Relaxed crystal structures

GaF3 (I4/mcm), relaxed in r2SCAN+U:
{"group": "I4/mcm", "cell": {"a": 5.201, "c": 7.529}, "sites": [["Ga", "4c", 0, 0, 0], ["F", "4a", 0, 0, 0.25], ["F", "8h", 0.1942, 0.6942, 0]]}
